Relaxed structures from a DFT study of the aqueous equilibrium [Ga(C6H4O2)(H2O)4]⁺ ⇌ [Ga(C6H4O2)(OH)(H2O)3] + H⁺; ligand, in any protonation state: catecholate

They can include metastable forms and fragments. Learned potentials proposed many of the starting structures.

A dissolved species (6 C, 1 Ga, 12 H and 6 O atoms, charge +1, singlet), relaxed in B3LYP-D4 in a continuum of water:
25
pbc="F F F"
Ga 1.208 -0.652 0.018
O -0.382 -0.687 -1.034
C -1.276 0.176 -0.498
C -2.538 0.408 -1.051
C -3.417 1.319 -0.441
C -3.033 1.996 0.72
C -1.767 1.77 1.283
C -0.884 0.866 0.685
O 0.35 0.602 1.173
H -2.826 -0.128 -1.959
H -4.402 1.494 -0.881
H -3.716 2.705 1.194
H -1.455 2.294 2.191
O 2.218 -1.972 -1.175
O 2.131 0.772 -1.202
O 2.892 -0.619 1.152
O 0.682 -2.305 1.148
H 3.739 -0.617 0.673
H 2.424 -1.641 -2.066
H 2.574 1.493 -0.721
H -0.099 -2.772 0.806
H 1.364 -2.984 1.295
H 1.782 -2.834 -1.296
H 1.5 1.202 -1.805
H 2.931 0.115 1.79

A dissolved species (6 C, 1 Ga, 14 H and 7 O atoms, charge +1, singlet), relaxed in B3LYP-D4 in a continuum of water:
28
pbc="F F F"
Ga -0.845 0.991 -1.249
O 0.681 0.802 -0.146
C 0.828 -0.057 0.882
C 0.573 0.331 2.207
C 0.759 -0.557 3.272
C 1.201 -1.86 3.026
C 1.457 -2.27 1.712
C 1.273 -1.381 0.653
O 1.517 -1.741 -0.654
H 0.227 1.353 2.384
H 0.556 -0.227 4.294
H 1.348 -2.562 3.849
H 1.803 -3.285 1.498
O 0.441 2.057 -2.512
O -2.049 -0.074 0.105
O -0.45 -0.804 -2.221
O -1.277 2.741 -0.191
O -2.307 1.391 -2.326
H -1.599 -0.647 0.751
H 1.356 1.727 -2.535
H -0.219 -0.704 -3.16
H -1.768 3.417 -0.688
H -2.556 0.632 -2.871
H 1.8 -2.668 -0.708
H -0.493 3.184 0.175
H 0.141 2.096 -3.435
H -2.715 -0.632 -0.331
H 0.318 -1.254 -1.782

A dissolved species (6 C, 1 Ga, 14 H and 7 O atoms, charge +1, singlet), relaxed in B3LYP-D4 in a continuum of water:
28
pbc="F F F"
Ga -1.065 1.043 -1.099
O 0.085 1.013 0.397
C 0.577 -0.024 1.097
C 0.184 -0.247 2.427
C 0.74 -1.28 3.187
C 1.705 -2.121 2.625
C 2.105 -1.925 1.298
C 1.549 -0.892 0.543
O 1.893 -0.688 -0.778
H -0.567 0.422 2.855
H 0.418 -1.426 4.221
H 2.148 -2.93 3.209
H 2.853 -2.574 0.834
O 0.658 1.346 -2.258
O -2.677 0.681 0.172
O -0.855 -1.033 -1.422
O -1.228 3.072 -0.687
O -2.252 1.248 -2.514
H -2.44 0.24 1.006
H 1.334 0.731 -1.893
H -1.313 -1.322 -2.229
H -0.485 3.444 -0.182
H -1.89 0.879 -3.332
H 2.607 -1.289 -1.047
H -1.333 3.632 -1.475
H 0.562 1.122 -3.199
H -3.398 0.158 -0.218
H 0.085 -1.281 -1.537

A dissolved species (6 C, 1 Ga, 14 H and 7 O atoms, charge +1, singlet), relaxed in B3LYP-D4 in a continuum of water:
28
pbc="F F F"
Ga -0.785 1.039 -1.268
O 0.735 0.09 -0.665
C 0.97 -0.489 0.525
C 1.94 0.027 1.4
C 2.236 -0.604 2.612
C 1.557 -1.77 2.977
C 0.58 -2.297 2.125
C 0.289 -1.667 0.916
O -0.689 -2.14 0.066
H 2.464 0.938 1.099
H 2.999 -0.181 3.271
H 1.78 -2.273 3.921
H 0.032 -3.205 2.394
O 0.39 1.405 -2.956
O -1.909 0.488 0.418
O -1.513 -0.71 -2.163
O -0.092 2.695 -0.204
O -2.138 2.13 -1.925
H -1.997 -0.479 0.519
H 1.349 1.38 -2.801
H -1.1 -0.897 -3.023
H -0.261 3.561 -0.612
H -2.784 1.612 -2.425
H -1.073 -2.964 0.408
H 0.86 2.662 -0.008
H 0.203 2.246 -3.406
H -2.814 0.838 0.363
H -1.23 -1.435 -1.559

A dissolved species (6 C, 1 Ga, 12 H and 6 O atoms, charge +1, singlet), relaxed in B3LYP-D4 in a continuum of water:
25
pbc="F F F"
Ga -0.514 1.039 -0.717
O 0.532 0.815 0.861
C 0.703 -0.509 1.085
C 1.427 -1.014 2.168
C 1.565 -2.402 2.337
C 0.98 -3.283 1.423
C 0.25 -2.786 0.331
C 0.106 -1.408 0.153
O -0.58 -0.861 -0.875
H 1.88 -0.315 2.876
H 2.133 -2.788 3.188
H 1.087 -4.363 1.554
H -0.212 -3.465 -0.391
O -0.516 3.08 -0.635
O 1.151 1.251 -1.945
O -2.313 1.241 0.306
O -1.652 1.229 -2.391
H -1.066 3.462 0.071
H 0.362 3.492 -0.554
H 1.976 1.392 -1.448
H 1.122 1.947 -2.624
H -3.052 0.74 -0.081
H -2.25 0.952 1.233
H -1.559 2.055 -2.896
H -1.56 0.5 -3.029

A dissolved species (6 C, 1 Ga, 14 H and 7 O atoms, charge +1, singlet), relaxed in B3LYP-D4 in a continuum of water:
28
pbc="F F F"
Ga 0.281 -1.594 0.112
O -0.649 -0.038 -0.436
C -0.524 1.281 -0.218
C -1.583 2.123 -0.616
C -1.518 3.51 -0.472
C -0.38 4.102 0.085
C 0.676 3.286 0.5
C 0.618 1.896 0.363
O 1.713 1.159 0.761
H -2.464 1.651 -1.059
H -2.359 4.127 -0.8
H -0.313 5.186 0.202
H 1.576 3.718 0.946
O -0.224 -2.343 -1.754
O 2.078 -1.069 -0.763
O -1.491 -2.363 0.864
O 1.074 -3.496 0.333
O 0.987 -1.097 1.791
H -0.829 -1.728 -2.204
H -0.653 -3.216 -1.785
H 2.062 -1.062 -1.735
H 2.245 -0.139 -0.477
H -2.286 -1.944 0.492
H -1.624 -3.323 0.779
H 0.533 -4.254 0.052
H 1.333 -3.675 1.254
H 0.291 -1.064 2.464
H 1.427 0.369 1.322

A dissolved species (6 C, 1 Ga, 12 H and 6 O atoms, charge +1, singlet), relaxed in B3LYP-D4 in a continuum of water:
25
pbc="F F F"
Ga 0.768 0.726 0.717
O 0.534 -1.152 0.471
C -0.427 -1.351 -0.458
C -0.836 -2.619 -0.878
C -1.841 -2.75 -1.85
C -2.436 -1.613 -2.403
C -2.033 -0.333 -1.989
C -1.035 -0.191 -1.022
O -0.599 1.011 -0.578
H -0.363 -3.501 -0.438
H -2.154 -3.747 -2.171
H -3.218 -1.714 -3.16
H -2.491 0.565 -2.414
O 1.06 2.731 1.007
O 2.251 0.368 2.062
O 2.293 0.877 -0.687
O -0.548 0.844 2.322
H 0.826 3.083 1.884
H 1.945 3.078 0.799
H 2.396 1.043 2.748
H 2.177 -0.486 2.523
H 2.092 1.451 -1.446
H 3.168 1.148 -0.362
H -0.187 1.153 3.17
H -1.342 1.38 2.152

A dissolved species with 12 outer waters (6 C, 1 Ga, 36 H and 18 O atoms, charge +1, singlet), relaxed in B3LYP-D4 in a continuum of water:
61
pbc="F F F"
Ga 0.268 -0.099 -0.232
O -1.496 -0.411 -1.032
C -2.422 0.377 -0.432
C -3.742 0.474 -0.875
C -4.644 1.316 -0.206
C -4.223 2.058 0.901
C -2.898 1.963 1.354
C -1.995 1.126 0.694
O -0.705 0.974 1.081
H -4.055 -0.11 -1.744
H -5.676 1.389 -0.558
H -4.924 2.715 1.421
H -2.557 2.536 2.22
O 1.202 -1.244 -1.618
O 0.611 1.528 -1.437
O 2.048 0.291 0.566
O 0.079 -1.774 0.913
H 2.746 -0.383 0.374
H 1.32 -0.794 -2.498
H 1.07 2.291 -0.973
H -0.575 -2.421 0.565
H 0.885 -2.266 1.231
H 0.808 -2.152 -1.806
H -0.194 1.918 -1.882
H 2.185 0.61 1.506
O -0.805 -0.112 3.601
H -0.75 0.257 2.684
H -1.558 -0.72 3.578
O 0.2 -3.618 -2.159
H 0.748 -4.326 -1.789
H -0.62 -3.606 -1.61
O 2.546 1.09 3.04
H 3.494 1.238 3.179
H 2.315 0.251 3.529
O 1.38 0.257 -3.824
H 1.361 1.021 -3.213
H 2.197 0.338 -4.339
O 0.661 3.009 2.226
H 1.353 2.475 2.667
H 0.077 2.315 1.828
O 1.662 -1.216 4.075
H 0.728 -0.937 3.907
H 1.882 -1.842 3.354
O 1.724 3.59 -0.199
H 2.69 3.521 -0.148
H 1.401 3.451 0.732
O 2.295 -2.904 1.867
H 2.933 -2.637 1.165
H 2.345 -3.87 1.927
O -1.887 -3.016 -0.547
H -2.784 -3.317 -0.341
H -1.95 -2.065 -0.822
O 3.609 -1.757 -0.238
H 2.986 -1.781 -0.993
H 4.502 -1.708 -0.612
O -1.482 2.495 -2.814
H -1.162 3.116 -3.486
H -1.612 1.64 -3.292
O -1.514 -0.111 -3.731
H -0.57 -0.115 -3.973
H -1.513 -0.321 -2.763

A dissolved species (6 C, 1 Ga, 11 H and 6 O atoms, singlet), relaxed in B3LYP-D4 in a continuum of water:
24
pbc="F F F"
Ga 1.216 -0.365 0.852
O 0.16 -1.566 -0.233
C -0.811 -0.877 -0.86
C -1.747 -1.465 -1.716
C -2.734 -0.679 -2.336
C -2.785 0.697 -2.1
C -1.85 1.301 -1.242
C -0.865 0.529 -0.62
O 0.062 1.043 0.214
H -1.698 -2.543 -1.894
H -3.46 -1.151 -3.003
H -3.552 1.311 -2.581
H -1.88 2.378 -1.05
O -0.09 -0.573 2.55
O 2.563 0.102 -0.753
O 2.39 -1.63 1.552
O 2.192 1.222 1.916
H 3.124 -1.224 2.033
H 2.443 1.001 -1.104
H 1.67 2.041 1.88
H 0.357 -0.88 3.356
H 2.334 1.044 2.861
H -0.544 0.251 2.796
H 3.503 0.033 -0.518

A dissolved species (6 C, 1 Ga, 9 H and 5 O atoms, singlet), relaxed in B3LYP-D4 in a continuum of water:
21
pbc="F F F"
Ga 1.067 -1.381 -0.046
O -0.186 -0.48 -1.14
C -0.92 0.382 -0.393
C -1.919 1.196 -0.927
C -2.637 2.065 -0.088
C -2.351 2.116 1.279
C -1.345 1.301 1.824
C -0.625 0.432 0.999
O 0.351 -0.385 1.442
H -2.132 1.145 -1.999
H -3.419 2.701 -0.512
H -2.91 2.792 1.932
H -1.115 1.333 2.892
O 1.093 -3.071 0.669
O 2.872 -0.494 0.2
O 1.865 -2.066 -1.885
H 2.737 -2.496 -1.851
H 2.846 0.316 0.74
H 1.416 -3.735 0.043
H 3.382 -0.285 -0.602
H 1.93 -1.385 -2.576

A dissolved species (6 C, 1 Ga, 11 H and 6 O atoms, singlet), relaxed in B3LYP-D4 in a continuum of water:
24
pbc="F F F"
Ga 0.628 0.633 -1.848
O -0.849 -2.195 -0.081
C -0.561 -1.342 0.961
C -1.267 -1.383 2.164
C -0.94 -0.504 3.202
C 0.098 0.415 3.031
C 0.806 0.454 1.824
C 0.494 -0.419 0.77
O 1.189 -0.407 -0.39
H -2.074 -2.112 2.279
H -1.5 -0.543 4.14
H 0.362 1.106 3.835
H 1.62 1.167 1.676
O -0.852 1.715 -1.61
O -0.52 -1.047 -2.52
O 1.791 2.306 -1.16
O 1.726 0.583 -3.325
H -1.342 -0.824 -2.986
H 1.522 -0.187 -3.875
H 1.251 3.097 -0.994
H -1.674 1.219 -1.733
H -1.605 -2.761 0.143
H -0.781 -1.558 -1.713
H 2.478 2.585 -1.788

A dissolved species (6 C, 1 Ga, 9 H and 5 O atoms, singlet), relaxed in B3LYP-D4 in a continuum of water:
21
pbc="F F F"
Ga 0.179 0.156 -2.367
O -0.209 -1.037 -1.008
C -0.031 -0.889 0.322
C 0.369 -1.989 1.096
C 0.532 -1.883 2.481
C 0.3 -0.661 3.12
C -0.101 0.446 2.366
C -0.269 0.337 0.985
O -0.664 1.407 0.216
H 0.55 -2.936 0.582
H 0.845 -2.757 3.057
H 0.428 -0.564 4.201
H -0.292 1.412 2.844
O 1.568 1.325 -2.15
O -1.538 1.197 -2.324
O 0.135 -0.767 -3.938
H 0.599 -0.294 -4.645
H -1.598 1.509 -1.392
H 1.492 1.791 -1.303
H -1.58 1.984 -2.896
H -0.714 2.215 0.751

A dissolved species with 12 outer waters (6 C, 1 Ga, 35 H and 18 O atoms, singlet), relaxed in B3LYP-D4 in a continuum of water:
60
pbc="F F F"
Ga 0.24 0.559 -0.218
O -0.707 -0.812 -1.26
C -1.796 -0.302 -1.876
C -2.606 -1.043 -2.74
C -3.721 -0.442 -3.344
C -4.025 0.898 -3.085
C -3.216 1.65 -2.218
C -2.105 1.058 -1.613
O -1.289 1.711 -0.757
H -2.358 -2.09 -2.934
H -4.351 -1.028 -4.019
H -4.893 1.366 -3.556
H -3.442 2.698 -2.005
O -0.859 0.079 1.525
O 1.259 1.193 -1.875
O 1.624 -0.597 0.393
O 1.01 2.192 0.77
H 2.484 -0.158 0.325
H 1.603 2.125 -1.933
H 0.662 3.034 0.396
H -0.307 -0.016 2.317
H 0.816 2.233 1.755
H -1.523 0.787 1.733
H 1.944 0.585 -2.267
O 0.529 2.421 3.355
H -0.421 2.575 3.468
H 0.714 1.572 3.84
O 2.005 3.772 -2.111
H 2.765 4.014 -1.561
H 1.218 4.111 -1.624
O -0.844 -3.26 -0.053
H 0.121 -3.431 -0.143
H -0.928 -2.365 -0.463
O 2.92 -0.533 -3.042
H 2.243 -1.261 -3.032
H 3.63 -0.841 -2.458
O -0.294 4.163 -0.695
H -0.852 3.353 -0.837
H -0.876 4.854 -0.349
O 1.13 0.121 4.642
H 1.263 -0.614 3.985
H 0.406 -0.177 5.212
O 1.471 -1.827 2.79
H 0.585 -2.269 2.769
H 1.534 -1.348 1.917
O 0.917 -2.348 -2.851
H 1.307 -2.92 -2.162
H 0.294 -1.779 -2.334
O 1.942 -3.197 -0.356
H 2.372 -3.614 0.423
H 1.863 -2.237 -0.111
O -0.977 -3.076 2.644
H -1.664 -2.435 2.88
H -1.008 -3.131 1.651
O 2.939 -4.057 2.127
H 3.885 -3.903 2.267
H 2.49 -3.247 2.475
O -2.613 2.13 1.553
H -2.199 2.181 0.655
H -2.31 2.924 2.018
